Computed properties of Pb2OBr2 (Cmmm)

This crystal was built from Ba2OBr2 (Cmmm; itself a randomly generated crystal) by replacing Ba by Pb.

VASP relaxed the cell in PBE, with PBE PAW potentials (O, Br, Pb_d), a 520 eV cutoff, Gaussian smearing of 0.02 eV. That geometry also served for the hybrid HSE06@PBE (GPAW) and LDA (GPAW). A copy was also relaxed with the machine-learned potential SevenNet-0.

Computing times, on virtual CPUs of a shared server
Method | k-points | One run
PBE (VASP) | 5×5×7 | not given
LDA (GPAW) | 5×5×7 | 2.3 min on 2 CPUs
HSE06@PBE (GPAW) | 3×3×4 | 3.5 min on 2 CPUs
SevenNet-0 | n/a | under 1 s on 1 CPU
One run is the wall time to compute the 5-atom cell from scratch, at fixed geometry with those k-points, plus any analysis of its bands, orbitals and charges, which differs between methods.

A machine-learned potential finds that this structure, once disturbed, distorts and gains at least 82 meV per atom. The HSE06@PBE k-mesh misses a band edge, which was reached by a step of 0.24 eV along the PBE bands. Spin-orbit coupling is left out of the properties listed below, though the crystal holds Pb. The formation energy's elemental references include the Br2 molecule.

{"space_group": "Cmmm (No. 65)", "abc_angstrom": [5.329, 14.484, 3.541], "angles": [90, 90, 90], "sites": [["O", "2b", 0, 0.5, 0], ["Br", "4i", 0, 0.1616, 0], ["Pb", "4j", 0, 0.3832, 0.5]]}

Pb has 6 Br at 3.26 to 3.67 and 2 O at 2.45 Å.

At 0 K, SevenNet-0 finds a vibration that is very soft or unstable.

Property | Method and value
Band gap (eV) | PBE gives 1.12, HSE06@PBE gives 1.99, LDA gives 0.97
Formation energy (eV/atom) | PBE gives −0.923, SevenNet-0 gives −0.942
Volume per atom (Å³) | PBE gives 27.33, SevenNet-0 gives 28.18
Harmonic-mean electron mass (m_e) | PBE gives 0.188
Harmonic-mean hole mass (m_e) | PBE gives 0.62

In PBE the gap is indirect; the valence edge is mainly Br p, O p and Pb s; the conduction edge is mainly Pb p.